Relaxed structures from a DFT study of Al-W divacancy in Al5W (P6322)

They can include metastable forms and reference structures, such as a clean host or a free molecule. Learned potentials proposed many of the starting structures, and made any amorphous part.

A periodic cell (Al179W35), relaxed in r2SCAN:
214
Lattice="7.3038 -12.6506 0 -7.3038 -12.6506 0 0 0 -17.6674" pbc="T T T"
Al 0.807 -21.079 -17.664
Al 3.251 -19.662 -17.656
Al -4.064 -15.456 -17.664
Al -1.622 -14.085 -17.657
Al 5.654 -12.643 -17.654
Al 3.263 -11.216 -17.659
Al 3.238 -8.424 -17.666
Al 0.83 -7.017 -17.664
Al -1.612 -5.655 -17.658
W 0 -22.487 -15.462
Al -2.424 -21.073 -15.473
Al 0.016 -19.653 -15.476
W -2.428 -18.266 -15.466
Al 0.007 -16.862 -15.497
Al 4.849 -16.868 -15.462
Al -2.426 -15.48 -15.466
Al 2.418 -15.464 -15.503
W -4.87 -14.059 -15.462
Al -2.436 -12.65 -15.459
Al 2.437 -12.659 -15.46
Al 0.006 -11.254 -15.463
Al -4.868 -11.246 -15.459
Al 4.869 -11.235 -15.454
W -2.429 -9.838 -15.454
W 2.435 -9.841 -15.456
Al -4.866 -8.436 -15.456
Al 0.004 -8.438 -15.463
Al -2.431 -7.034 -15.453
Al 2.439 -7.023 -15.463
W -0.004 -5.623 -15.456
Al 2.43 -4.219 -15.47
Al -0.013 -2.813 -15.463
Al 0 0.001 -15.457
W 2.442 -18.294 -15.44
W -0.019 -14.043 -15.433
W 4.878 -14.044 -15.441
Al -0.79 -21.074 -13.259
Al -3.251 -19.66 -13.255
Al -0.81 -18.282 -13.261
Al -3.229 -16.868 -13.254
Al 1.637 -16.864 -13.259
Al -0.82 -15.454 -13.253
Al 4.039 -15.446 -13.258
Al -3.25 -14.078 -13.256
Al 1.614 -14.075 -13.253
Al 1.614 -11.234 -13.253
Al -0.815 -9.856 -13.252
Al 4.052 -9.847 -13.253
Al 1.644 -8.43 -13.253
Al -0.819 -7.014 -13.25
Al 1.614 -5.636 -13.252
Al -0.801 -4.213 -13.255
Al 1.611 -2.799 -13.257
Al -0.819 -23.876 -13.25
Al 1.614 -19.666 -13.249
Al -5.66 -12.653 -13.249
Al -0.798 -12.649 -13.246
Al 4.074 -12.645 -13.249
Al -3.254 -11.23 -13.249
Al -5.689 -9.855 -13.25
Al -3.229 -8.434 -13.248
Al -3.254 -5.637 -13.248
Al -0.821 -1.42 -13.249
Al -0.002 -22.484 -11.042
Al -2.432 -21.082 -11.043
Al 2.433 -21.084 -11.041
W -0.002 -19.678 -11.043
Al -2.43 -18.27 -11.042
Al 2.432 -18.27 -11.043
Al -4.867 -16.865 -11.041
Al 0 -16.866 -11.042
Al 4.868 -16.866 -11.043
W -2.436 -15.463 -11.042
W 2.436 -15.46 -11.043
Al -4.866 -14.06 -11.043
Al 0.001 -14.059 -11.042
Al 4.866 -14.057 -11.042
Al -2.436 -12.651 -11.044
Al 2.434 -12.651 -11.041
Al -7.302 -12.649 -11.042
W -4.869 -11.244 -11.042
W 0.001 -11.242 -11.042
W 4.869 -11.241 -11.042
Al -2.433 -9.838 -11.042
Al 2.436 -9.838 -11.043
Al 0.001 -8.432 -11.042
W -2.432 -7.027 -11.043
W 2.436 -7.026 -11.042
Al 0.001 -5.62 -11.042
W 0.002 -2.812 -11.042
Al 0.819 -23.875 -8.836
Al 0.791 -21.076 -8.829
Al -1.616 -19.663 -8.831
Al -4.044 -18.285 -8.829
Al 0.813 -18.283 -8.832
Al -1.631 -16.861 -8.823
Al 3.225 -16.864 -8.832
Al -4.038 -15.447 -8.826
Al 0.821 -15.45 -8.826
Al -6.48 -14.071 -8.835
Al -1.617 -14.07 -8.836
Al 3.249 -14.079 -8.827
Al -4.076 -12.649 -8.835
Al 0.794 -12.649 -8.837
Al 5.663 -12.65 -8.836
Al -1.615 -11.228 -8.837
Al 3.254 -11.237 -8.83
Al -4.05 -9.852 -8.835
Al 0.819 -9.851 -8.835
Al 5.684 -9.855 -8.828
Al -1.64 -8.427 -8.833
Al 3.229 -8.434 -8.833
Al -4.05 -7.016 -8.839
Al 0.825 -7.01 -8.832
Al -1.619 -5.634 -8.832
Al 0.801 -4.217 -8.832
Al -1.611 -2.799 -8.836
W 2.436 -18.295 -6.652
W -0.004 -22.488 -6.623
Al -0.013 -19.661 -6.619
W -2.426 -18.269 -6.618
Al -4.854 -16.863 -6.611
Al 0.008 -16.863 -6.588
Al 4.862 -16.86 -6.625
Al -2.405 -15.46 -6.609
Al 2.423 -15.473 -6.582
W -4.867 -14.057 -6.623
W 4.883 -14.054 -6.644
W -0.015 -14.038 -6.644
Al 2.423 -12.666 -6.622
Al -2.436 -12.645 -6.628
Al 4.86 -11.254 -6.621
Al -4.871 -11.242 -6.625
Al -0.004 -11.238 -6.632
W -2.431 -9.834 -6.631
W 2.431 -9.841 -6.629
Al -4.871 -8.434 -6.625
Al -0.003 -8.427 -6.622
Al 4.864 -8.435 -6.614
Al -2.44 -7.018 -6.622
Al 2.441 -7.026 -6.622
W -0.002 -5.62 -6.629
Al 0.008 -2.815 -6.631
Al 0 0.001 -6.628
Al 1.605 -22.5 -4.414
Al -0.811 -21.091 -4.421
Al 1.597 -19.662 -4.428
Al -3.233 -19.648 -4.405
Al 3.997 -18.244 -4.398
Al -3.197 -16.861 -4.401
Al 1.645 -16.875 -4.371
Al -5.673 -15.452 -4.411
Al 4.005 -15.429 -4.397
Al -3.244 -14.062 -4.42
Al 1.586 -14.136 -4.392
Al -0.795 -12.653 -4.429
Al 4.047 -12.707 -4.402
Al -5.665 -12.65 -4.416
Al -3.255 -11.22 -4.419
Al 1.6 -11.218 -4.426
Al 6.468 -11.243 -4.417
Al 4.038 -9.87 -4.417
Al -0.822 -9.844 -4.417
Al -3.234 -8.42 -4.418
Al 1.641 -8.422 -4.421
Al -0.832 -6.999 -4.417
Al 1.627 -5.633 -4.419
Al -0.78 -4.215 -4.426
Al -0.819 -1.431 -4.43
Al -0.785 -18.24 -4.331
Al -0.746 -15.476 -4.321
Al -0.003 -22.494 -2.21
W 0.002 -19.773 -2.213
Al 2.392 -18.328 -2.212
Al -2.36 -18.229 -2.209
W -2.516 -15.412 -2.204
Al -4.874 -14.056 -2.208
Al -0.069 -14.064 -2.205
Al 4.894 -14.041 -2.209
Al 7.3 -12.652 -2.209
Al -2.445 -12.644 -2.209
Al 2.423 -12.62 -2.211
W -4.873 -11.246 -2.209
W 0.004 -11.247 -2.213
W 4.856 -11.248 -2.206
Al -2.434 -9.838 -2.209
Al 2.434 -9.836 -2.209
Al -4.869 -8.445 -2.209
Al 0.003 -8.431 -2.209
Al 4.868 -8.431 -2.21
W -2.435 -7.022 -2.204
W 2.441 -7.023 -2.209
Al 0.002 -5.624 -2.209
Al -2.415 -4.241 -2.206
Al 2.436 -4.218 -2.207
W -0.01 -2.82 -2.212
Al 0.832 -18.208 -0.096
Al -1.582 -16.86 -0.086
Al -1.611 -22.487 -0.006
Al -1.593 -19.638 -0.017
Al -4.026 -18.275 -0.012
Al 3.158 -16.858 -0.025
Al 0.815 -15.437 -0.046
Al 5.626 -15.442 -0.015
Al 3.248 -14.116 -0.021
Al -4.076 -12.66 -0.003
Al 0.805 -12.716 -0.019
Al -6.484 -11.231 -0.001
Al -1.606 -11.24 0.001
Al -4.041 -9.858 0.002
Al 0.826 -9.87 0
Al -1.634 -8.439 0
Al 0.775 -4.217 0
Al 0.8 -1.427 -0.001

A periodic cell (Al179W35), relaxed in r2SCAN:
214
Lattice="7.3038 -12.6506 0 -7.3038 -12.6506 0 0 0 -17.6674" pbc="T T T"
Al -1.612 -19.665 -17.664
Al -1.639 -16.869 -17.66
Al -4.047 -15.448 -17.663
Al 3.258 -14.068 -17.665
Al -1.615 -11.229 -17.664
Al -4.051 -9.852 -17.666
Al 0.819 -9.854 -17.664
Al -1.642 -8.43 -17.665
Al 0.824 -7.011 -17.664
Al 3.257 -5.64 -17.664
Al 0.795 -4.215 -17.666
W 0.003 -22.488 -15.461
Al -2.434 -21.081 -15.456
Al 0.001 -19.67 -15.455
W -2.43 -18.273 -15.455
W 2.437 -18.274 -15.463
Al -4.865 -16.867 -15.457
Al -2.426 -15.459 -15.452
Al 2.435 -15.46 -15.463
W -4.865 -14.054 -15.461
W 0.002 -14.054 -15.458
W 4.874 -14.052 -15.463
Al -7.299 -12.649 -15.458
Al 2.438 -12.648 -15.457
Al -4.863 -11.245 -15.457
Al -0.001 -11.25 -15.454
Al 4.871 -11.244 -15.46
W -2.434 -9.839 -15.461
W 2.438 -9.836 -15.463
Al -4.868 -8.431 -15.456
Al 0.002 -8.433 -15.457
Al -2.435 -7.027 -15.459
Al 2.44 -7.029 -15.457
W 0.004 -5.622 -15.462
Al -2.429 -4.219 -15.457
Al 0.004 -2.808 -15.46
Al 0.002 -16.865 -15.446
Al -2.426 -12.649 -15.447
Al -0.817 -23.877 -13.253
Al -0.79 -21.08 -13.254
Al 1.639 -16.872 -13.254
Al -5.687 -15.444 -13.253
Al 4.063 -15.446 -13.264
Al 1.616 -14.065 -13.253
Al -5.659 -12.65 -13.25
Al 1.622 -11.227 -13.255
Al -0.818 -9.857 -13.254
Al 4.052 -9.854 -13.256
Al 1.646 -8.431 -13.251
Al -0.821 -7.011 -13.254
Al 1.616 -5.639 -13.251
Al -0.79 -4.218 -13.253
Al -0.819 -1.417 -13.25
Al -3.244 -19.654 -13.243
Al 1.619 -19.662 -13.25
Al -0.809 -18.263 -13.221
Al 4.047 -18.283 -13.248
Al -3.222 -16.866 -13.249
Al -0.801 -15.446 -13.227
Al -3.25 -14.07 -13.248
Al -0.775 -12.673 -13.218
Al 4.072 -12.656 -13.247
Al -3.24 -11.233 -13.24
Al -5.686 -9.855 -13.25
Al -3.225 -8.437 -13.249
W 0.003 -19.692 -11.053
W 2.488 -15.461 -11.117
Al -4.869 -14.054 -11.051
W 0.009 -11.22 -11.061
Al 0.005 -22.488 -11.045
Al -2.431 -21.081 -11.045
Al -2.411 -18.259 -11.034
Al 2.424 -18.26 -11.044
Al -4.865 -16.869 -11.048
Al 4.863 -16.866 -11.039
Al 0.054 -16.812 -10.95
W -2.439 -15.466 -11.05
Al 4.859 -14.051 -11.041
Al -2.405 -12.672 -11.033
Al 2.424 -12.655 -11.044
Al 7.299 -12.651 -11.04
W -4.865 -11.245 -11.044
W 4.875 -11.239 -11.05
Al -2.429 -9.847 -11.04
Al 2.443 -9.836 -11.05
Al -4.864 -8.433 -11.041
Al 0.001 -8.433 -11.046
W -2.436 -7.029 -11.042
W 2.439 -7.024 -11.037
Al -0.004 -5.62 -11.042
W 0.003 -2.808 -11.045
Al 0.059 -14.116 -10.934
Al 3.107 -16.806 -8.858
Al -4.074 -12.663 -8.854
Al 3.254 -11.228 -8.851
Al 0.813 -23.883 -8.842
Al -1.611 -22.507 -8.84
Al 0.793 -21.078 -8.841
Al -1.616 -19.665 -8.832
Al 3.239 -19.642 -8.839
Al -4.032 -18.28 -8.832
Al 0.791 -18.27 -8.836
Al -1.61 -16.845 -8.816
Al -4.051 -15.448 -8.849
Al 5.656 -15.443 -8.842
Al -1.545 -14.133 -8.807
Al 3.121 -14.12 -8.845
Al 0.756 -12.717 -8.803
Al 5.623 -12.664 -8.841
Al -1.578 -11.273 -8.825
Al -4.039 -9.865 -8.836
Al 0.831 -9.871 -8.849
Al -1.643 -8.441 -8.833
Al 3.233 -8.431 -8.832
Al 0.815 -7.008 -8.835
Al -1.638 -5.628 -8.836
Al 0.784 -4.214 -8.835
Al 0.811 -1.418 -8.836
W 0.004 -22.491 -6.629
Al 2.432 -21.078 -6.633
Al -0.012 -19.695 -6.625
W -2.461 -18.308 -6.601
W 2.411 -18.244 -6.63
Al -0.027 -16.935 -6.635
Al 4.862 -16.863 -6.65
Al -2.455 -15.505 -6.63
Al 2.489 -15.486 -6.617
W -4.854 -14.053 -6.632
W 4.872 -14.049 -6.623
Al -2.471 -12.624 -6.626
Al 2.457 -12.644 -6.647
Al 7.302 -12.65 -6.635
Al 4.87 -11.25 -6.63
Al -4.872 -11.242 -6.63
Al 0.002 -11.187 -6.626
W -2.443 -9.837 -6.62
W 2.44 -9.846 -6.625
Al -0.003 -8.427 -6.631
Al 4.861 -8.448 -6.624
Al -2.444 -7.022 -6.63
Al 2.427 -7.035 -6.627
W -0.006 -5.623 -6.626
Al 2.43 -4.225 -6.63
Al -0.002 -2.809 -6.631
Al -0.811 -23.883 -4.417
Al 1.611 -22.496 -4.417
Al -0.805 -21.091 -4.415
Al 1.605 -19.647 -4.421
Al -0.842 -18.305 -4.41
Al 4.036 -18.272 -4.423
Al -3.235 -16.882 -4.402
Al 1.613 -16.817 -4.428
Al -5.677 -15.444 -4.422
Al -0.828 -15.412 -4.435
Al 4.055 -15.439 -4.407
Al -3.202 -14.084 -4.435
Al 1.585 -14.096 -4.433
Al -5.647 -12.652 -4.421
Al -0.76 -12.663 -4.439
Al 4.093 -12.655 -4.413
Al 1.583 -11.274 -4.434
Al -3.262 -11.208 -4.407
Al 4.04 -9.874 -4.415
Al -0.833 -9.846 -4.402
Al 1.631 -8.451 -4.416
Al -3.24 -8.422 -4.419
Al -0.831 -7.01 -4.422
Al 4.037 -7.036 -4.413
Al 1.613 -5.644 -4.421
Al -0.795 -4.209 -4.425
Al -0.811 -1.418 -4.42
Al 0.001 -22.49 -2.208
Al 2.431 -21.076 -2.209
W -0.003 -19.673 -2.211
Al -2.437 -18.281 -2.196
Al 2.428 -18.261 -2.212
Al -0.011 -16.858 -2.204
W -2.446 -15.474 -2.191
W 2.45 -15.464 -2.188
Al -4.857 -14.055 -2.213
Al -0.001 -14.057 -2.246
Al 4.877 -14.054 -2.205
Al -7.295 -12.652 -2.211
Al 2.431 -12.661 -2.205
Al -2.424 -12.649 -2.207
W 4.868 -11.25 -2.208
W -4.864 -11.244 -2.208
W -0.004 -11.23 -2.194
Al -2.44 -9.833 -2.201
Al 2.429 -9.85 -2.211
Al -0.001 -8.429 -2.202
Al 4.866 -8.442 -2.21
W -2.439 -7.024 -2.212
W 2.433 -7.032 -2.21
Al -0.002 -5.621 -2.211
Al -2.433 -4.216 -2.206
Al 2.431 -4.218 -2.203
W 0.004 -2.809 -2.211
Al 0.792 -21.08 0.001
Al 3.254 -19.659 -0.003
Al 0.821 -18.28 -0.001
Al 3.232 -16.866 0.001
Al 0.821 -15.442 -0.001
Al -6.477 -14.07 -0.003
Al -1.611 -14.072 0.001
Al -4.068 -12.652 0
Al 0.793 -12.652 -0.002
Al 5.669 -12.649 0
Al -6.479 -11.227 -0.001
Al 3.253 -11.231 -0.002
Al 5.691 -9.856 0
Al 3.227 -8.437 -0.003
Al -1.613 -5.638 0.001
Al -1.61 -2.794 0.001

A periodic cell (Al179W35), relaxed in r2SCAN:
214
Lattice="7.3038 -12.6506 0 -7.3038 -12.6506 0 0 0 -17.6674" pbc="T T T"
Al 0.797 -21.078 -17.663
Al -4.05 -15.444 -17.661
Al -1.617 -14.066 -17.658
Al -4.075 -12.646 -17.66
Al -1.613 -11.227 -17.66
Al 3.257 -11.229 -17.665
Al -4.049 -9.853 -17.662
Al 0.819 -9.855 -17.662
Al -1.641 -8.43 -17.663
Al 3.231 -8.433 -17.665
Al 0.822 -7.012 -17.663
Al 0.819 -1.417 -17.666
W 0.003 -22.489 -15.46
Al -2.432 -21.081 -15.457
Al 0 -19.671 -15.457
W -2.43 -18.272 -15.458
W 2.44 -18.274 -15.464
Al -4.864 -16.868 -15.458
Al 0.002 -16.867 -15.451
Al -2.428 -15.463 -15.455
Al 2.438 -15.464 -15.469
W -4.866 -14.056 -15.457
W 0.005 -14.056 -15.458
W 4.875 -14.053 -15.464
Al -7.298 -12.648 -15.458
Al 2.439 -12.647 -15.457
Al -4.865 -11.247 -15.454
Al 4.873 -11.243 -15.459
W -2.431 -9.84 -15.456
W 2.438 -9.838 -15.46
Al -4.865 -8.433 -15.456
Al 0.002 -8.437 -15.455
Al -2.432 -7.026 -15.458
Al 2.441 -7.026 -15.457
W 0.005 -5.622 -15.461
Al -2.428 -4.221 -15.459
Al 0.006 -2.812 -15.46
Al -2.426 -12.649 -15.444
Al 0.003 -11.251 -15.45
Al -0.817 -23.884 -13.254
Al -0.791 -21.087 -13.257
Al 1.622 -19.668 -13.255
Al 1.64 -16.878 -13.257
Al 4.067 -15.451 -13.267
Al 1.628 -14.069 -13.265
Al 4.049 -9.854 -13.25
Al 1.646 -8.435 -13.251
Al -0.818 -7.017 -13.25
Al -0.792 -4.22 -13.252
Al -0.813 -1.422 -13.253
Al -3.244 -19.656 -13.244
Al -0.811 -18.27 -13.223
Al 4.047 -18.284 -13.246
Al -3.22 -16.87 -13.246
Al -0.8 -15.455 -13.243
Al -5.678 -15.449 -13.247
Al -3.246 -14.07 -13.245
Al -5.655 -12.659 -13.243
Al -0.776 -12.678 -13.22
Al 4.075 -12.658 -13.248
Al -3.243 -11.238 -13.239
Al 1.626 -11.232 -13.243
Al -5.684 -9.859 -13.25
Al -0.814 -9.868 -13.247
Al -3.22 -8.44 -13.249
Al 1.616 -5.636 -13.25
Al 0.005 -22.503 -11.05
W 0.014 -19.709 -11.07
W -2.416 -15.452 -11.057
W 2.49 -15.467 -11.121
Al 4.87 -14.06 -11.051
W 2.423 -7.032 -11.059
Al -2.429 -21.083 -11.049
Al -2.415 -18.27 -11.005
Al 2.419 -18.263 -11.043
Al -4.857 -16.878 -11.039
Al 4.859 -16.872 -11.033
Al 0.053 -16.817 -10.963
Al -4.854 -14.069 -11.034
Al 0.074 -14.128 -10.992
Al -2.404 -12.675 -11.019
Al 2.435 -12.668 -11.033
W -4.865 -11.253 -11.038
W 0.01 -11.255 -11.029
W 4.873 -11.242 -11.047
Al -2.428 -9.851 -11.035
Al 2.442 -9.84 -11.035
Al -4.861 -8.437 -11.047
Al 0.004 -8.445 -11.041
W -2.433 -7.032 -11.041
Al -0.008 -5.62 -11.047
W 0.01 -2.814 -11.049
Al 0.004 -0.01 -11.037
Al 0.793 -21.102 -8.853
Al 3.078 -16.808 -8.851
Al 3.173 -14.117 -8.863
Al -1.607 -19.644 -8.824
Al 3.235 -19.647 -8.836
Al -4.009 -18.315 -8.815
Al 0.746 -18.315 -8.821
Al -1.669 -16.895 -8.83
Al -3.998 -15.49 -8.813
Al 5.657 -15.453 -8.848
Al -1.507 -14.135 -8.827
Al 0.798 -12.75 -8.81
Al -4.051 -12.68 -8.831
Al 5.642 -12.673 -8.845
Al -6.479 -11.254 -8.833
Al -1.602 -11.248 -8.822
Al 3.247 -11.241 -8.835
Al -4.045 -9.865 -8.831
Al 0.833 -9.875 -8.825
Al 5.702 -9.883 -8.847
Al -1.646 -8.431 -8.829
Al 3.24 -8.391 -8.819
Al 0.803 -7.007 -8.849
Al -1.65 -5.621 -8.833
Al 0.771 -4.218 -8.844
Al 0.828 -1.437 -8.836
Al 0.107 -16.709 -6.784
Al 4.831 -16.852 -6.656
Al 2.388 -15.406 -6.659
W -0.008 -22.494 -6.63
Al 2.433 -21.081 -6.63
Al 0.036 -19.701 -6.635
W 2.417 -18.251 -6.627
Al -2.427 -15.395 -6.619
W -4.883 -14.059 -6.616
W 4.861 -14.052 -6.632
Al 7.293 -12.651 -6.633
Al -2.437 -12.643 -6.626
Al 2.42 -12.65 -6.634
Al 4.862 -11.253 -6.629
Al -4.872 -11.246 -6.627
Al 0 -11.24 -6.619
W -2.439 -9.83 -6.619
W 2.442 -9.836 -6.618
Al 4.869 -8.48 -6.63
Al -0.003 -8.434 -6.628
Al -2.441 -7.017 -6.628
Al 2.393 -7.046 -6.63
W -0.004 -5.613 -6.628
Al 2.394 -4.19 -6.627
Al -0.018 -2.808 -6.631
W -0.023 -13.995 -6.544
Al -0.838 -18.287 -4.473
Al 1.602 -22.491 -4.42
Al -0.815 -21.023 -4.436
Al -3.259 -19.616 -4.436
Al 1.621 -19.649 -4.407
Al 4.055 -18.273 -4.427
Al -3.193 -16.872 -4.436
Al 1.638 -16.853 -4.426
Al -0.856 -15.491 -4.437
Al 4.034 -15.446 -4.433
Al -3.264 -14.059 -4.401
Al 1.602 -14.067 -4.396
Al 6.471 -14.062 -4.417
Al 4.062 -12.65 -4.414
Al -5.679 -12.638 -4.417
Al -0.812 -12.646 -4.397
Al -3.267 -11.224 -4.415
Al 1.606 -11.244 -4.419
Al 6.472 -11.211 -4.418
Al 4.034 -9.867 -4.406
Al -0.822 -9.848 -4.415
Al -3.229 -8.422 -4.418
Al 1.641 -8.438 -4.402
Al -0.813 -7.004 -4.422
Al 1.662 -5.64 -4.434
Al -0.793 -4.21 -4.428
Al 1.599 -2.773 -4.409
Al -2.428 -18.267 -2.254
Al -0.008 -22.475 -2.213
Al -2.44 -21.069 -2.208
Al 2.434 -21.079 -2.203
W 0.015 -19.677 -2.196
Al 2.438 -18.261 -2.206
Al -4.858 -16.862 -2.208
Al -0.007 -16.873 -2.22
W 2.431 -15.461 -2.207
W -2.444 -15.441 -2.187
Al -0.011 -14.063 -2.201
Al 4.866 -14.056 -2.212
Al -4.877 -14.047 -2.199
Al -2.441 -12.642 -2.199
Al 2.43 -12.648 -2.208
Al 7.298 -12.641 -2.211
W -4.877 -11.237 -2.206
W 0 -11.239 -2.205
W 4.869 -11.235 -2.204
Al -2.437 -9.833 -2.205
Al 2.432 -9.841 -2.199
Al -0.003 -8.428 -2.202
W -2.434 -7.02 -2.212
W 2.423 -7.034 -2.191
Al 0.008 -5.616 -2.215
Al -2.431 -4.211 -2.22
W 0.002 -2.809 -2.208
Al 0.818 -23.873 -0.001
Al -1.613 -22.496 -0.001
Al -1.613 -19.656 -0.004
Al -4.041 -18.286 -0.004
Al 0.822 -18.28 0
Al -1.638 -16.866 -0.003
Al 3.234 -16.864 -0.003
Al 0.815 -15.448 -0.003
Al 3.255 -14.07 -0.002
Al 0.794 -12.652 0.001
Al 5.664 -12.648 -0.002
Al -4.046 -7.008 -0.001
Al -1.609 -5.634 -0.005
Al 0.801 -4.219 -0.004
Al -1.612 -2.795 -0.003

A periodic cell (Al179W35), relaxed in r2SCAN:
214
Lattice="7.3038 -12.6506 0 -7.3038 -12.6506 0 0 0 -17.6674" pbc="T T T"
Al -1.67 -16.871 -17.664
Al -4.066 -15.449 -17.665
Al 5.654 -12.639 -17.656
Al 3.257 -11.208 -17.666
Al 0.833 -9.855 -17.665
Al 3.233 -8.422 -17.661
Al -4.04 -7.016 -17.653
Al 0.819 -7.015 -17.662
Al -1.609 -5.655 -17.655
Al 3.244 -5.631 -17.664
Al 0.773 -4.216 -17.665
W 0 -22.49 -15.461
Al -2.431 -21.079 -15.46
Al 0.004 -19.67 -15.462
W -2.434 -18.271 -15.456
Al 0.002 -16.86 -15.471
Al 4.86 -16.871 -15.46
Al -2.437 -15.453 -15.47
Al 2.433 -15.465 -15.499
W -4.876 -14.058 -15.46
W -0.013 -14.055 -15.47
Al -2.427 -12.667 -15.501
Al 2.426 -12.656 -15.493
Al 7.303 -12.649 -15.456
Al -4.864 -11.254 -15.465
Al 0.011 -11.26 -15.479
Al 4.864 -11.237 -15.453
W -2.429 -9.845 -15.465
W 2.44 -9.834 -15.452
Al -4.868 -8.441 -15.457
Al 0.003 -8.44 -15.462
Al -2.427 -7.037 -15.453
Al 2.434 -7.026 -15.456
W -0.003 -5.623 -15.45
Al 2.428 -4.214 -15.462
Al -0.013 -2.812 -15.463
W 2.44 -18.291 -15.442
W 4.874 -14.046 -15.446
Al -0.791 -21.081 -13.253
Al -0.815 -18.285 -13.254
Al -3.228 -16.862 -13.255
Al 1.641 -16.865 -13.257
Al -0.82 -15.448 -13.259
Al 4.041 -15.444 -13.255
Al -3.254 -14.07 -13.257
Al 1.614 -14.072 -13.266
Al -0.798 -12.652 -13.264
Al 4.066 -12.647 -13.255
Al -3.25 -11.239 -13.259
Al 1.613 -11.238 -13.262
Al 6.481 -11.228 -13.251
Al -5.687 -9.86 -13.251
Al -0.815 -9.863 -13.258
Al -3.225 -8.44 -13.25
Al 1.615 -5.638 -13.25
Al -0.798 -4.213 -13.252
Al 1.608 -2.797 -13.253
Al -3.254 -19.661 -13.25
Al 1.615 -19.666 -13.248
Al 6.481 -14.07 -13.249
Al -5.661 -12.652 -13.249
Al 4.048 -9.852 -13.248
Al 1.641 -8.433 -13.25
Al -0.818 -7.016 -13.248
Al -3.253 -5.641 -13.249
Al 0 -22.49 -11.043
W 0 -19.679 -11.042
Al -2.431 -18.269 -11.043
Al 2.432 -18.269 -11.042
Al -4.866 -16.864 -11.044
Al 0 -16.863 -11.041
Al 4.866 -16.865 -11.043
W -2.431 -15.461 -11.042
W 2.431 -15.46 -11.043
Al -4.864 -14.057 -11.041
Al 0.002 -14.057 -11.043
Al 4.864 -14.056 -11.043
Al -7.302 -12.651 -11.043
Al -2.431 -12.653 -11.043
Al 2.431 -12.653 -11.045
W -4.867 -11.246 -11.043
W 0.001 -11.248 -11.043
W 4.869 -11.245 -11.043
Al -2.431 -9.844 -11.044
Al 2.433 -9.844 -11.043
Al -4.868 -8.435 -11.043
Al -0.002 -8.438 -11.042
Al 4.87 -8.434 -11.043
W -2.434 -7.028 -11.043
W 2.434 -7.028 -11.043
Al -0.001 -5.622 -11.043
W 0 -2.812 -11.043
Al 0.791 -21.083 -8.835
Al -1.617 -19.664 -8.838
Al 3.252 -19.662 -8.837
Al 0.813 -18.282 -8.83
Al -1.634 -16.862 -8.823
Al 3.223 -16.861 -8.83
Al -4.039 -15.447 -8.828
Al 0.821 -15.446 -8.82
Al -6.476 -14.071 -8.835
Al -1.615 -14.067 -8.821
Al 3.253 -14.072 -8.828
Al -4.065 -12.65 -8.826
Al 0.795 -12.65 -8.826
Al 5.666 -12.65 -8.837
Al -6.478 -11.229 -8.834
Al -1.615 -11.231 -8.828
Al 3.255 -11.236 -8.831
Al -4.047 -9.855 -8.836
Al 0.816 -9.857 -8.831
Al 5.688 -9.859 -8.832
Al -1.643 -8.428 -8.832
Al 3.227 -8.436 -8.836
Al 0.82 -7.013 -8.835
Al -1.62 -5.636 -8.833
Al 3.255 -5.638 -8.835
Al 0.798 -4.217 -8.837
Al -1.61 -2.796 -8.837
W 0 -22.49 -6.625
Al 2.433 -21.084 -6.629
Al -0.01 -19.678 -6.632
W -2.436 -18.28 -6.633
W 2.428 -18.282 -6.639
Al -4.862 -16.867 -6.623
Al 0 -16.857 -6.593
Al 4.868 -16.857 -6.626
Al -2.416 -15.463 -6.606
Al 2.437 -15.459 -6.586
W -4.862 -14.058 -6.62
W 4.887 -14.052 -6.643
W -0.007 -14.046 -6.615
Al 2.429 -12.656 -6.614
Al -7.297 -12.648 -6.628
Al -2.417 -12.649 -6.585
Al 4.864 -11.253 -6.623
Al -4.859 -11.246 -6.62
Al -0.009 -11.247 -6.615
W -2.437 -9.833 -6.626
W 2.433 -9.841 -6.629
Al -0.006 -8.429 -6.624
Al 4.866 -8.44 -6.625
Al -2.441 -7.016 -6.623
Al 2.432 -7.029 -6.629
W -0.001 -5.62 -6.635
Al 0.012 -2.813 -6.633
Al -0.802 -21.093 -4.415
Al 1.6 -19.661 -4.429
Al -0.838 -18.301 -4.42
Al 4.012 -18.238 -4.401
Al -3.222 -16.878 -4.42
Al 1.667 -16.837 -4.383
Al -5.673 -15.451 -4.412
Al 4.024 -15.419 -4.394
Al -3.235 -14.082 -4.396
Al 1.619 -14.089 -4.389
Al -5.651 -12.655 -4.413
Al 4.052 -12.697 -4.397
Al -3.233 -11.236 -4.399
Al 1.602 -11.202 -4.421
Al 6.473 -11.237 -4.416
Al -5.689 -9.86 -4.415
Al 4.041 -9.867 -4.419
Al -0.827 -9.838 -4.42
Al -3.233 -8.418 -4.417
Al 1.629 -8.427 -4.421
Al -0.832 -6.995 -4.42
Al 4.041 -7.023 -4.425
Al 1.616 -5.636 -4.423
Al -0.777 -4.213 -4.43
Al -0.813 -1.427 -4.433
Al -0.77 -15.415 -4.325
Al -0.749 -12.687 -4.338
Al 0.001 -22.49 -2.209
W -0.012 -19.669 -2.212
Al -2.449 -18.281 -2.208
Al 2.421 -18.31 -2.209
Al -0.058 -16.851 -2.204
W -2.494 -15.516 -2.202
Al -4.865 -14.06 -2.207
Al 4.894 -14.025 -2.209
Al -7.302 -12.651 -2.209
Al -2.339 -12.706 -2.209
Al 2.392 -12.608 -2.213
W -4.861 -11.25 -2.209
W 0.017 -11.166 -2.216
W 4.855 -11.24 -2.206
Al -2.429 -9.841 -2.211
Al 2.434 -9.823 -2.209
Al -4.868 -8.435 -2.208
Al 0 -8.428 -2.212
Al 4.866 -8.432 -2.209
W -2.437 -7.016 -2.206
W 2.43 -7.026 -2.209
Al -0.003 -5.621 -2.209
Al -2.413 -4.229 -2.209
Al 2.429 -4.22 -2.206
W -0.011 -2.815 -2.212
Al -1.559 -14.092 -0.081
Al 0.792 -12.71 -0.092
Al -1.61 -22.494 -0.003
Al 0.795 -21.072 -0.002
Al -1.607 -19.65 0.001
Al 0.849 -18.245 -0.02
Al 3.192 -16.86 -0.023
Al 0.839 -15.442 -0.029
Al 5.628 -15.44 -0.017
Al 3.242 -14.109 -0.035
Al -4.059 -12.667 -0.019
Al -6.478 -11.228 -0.003
Al -1.595 -11.242 -0.022
Al -4.039 -9.863 -0.005
Al -1.629 -8.446 -0.006
Al 0.804 -1.425 -0.001
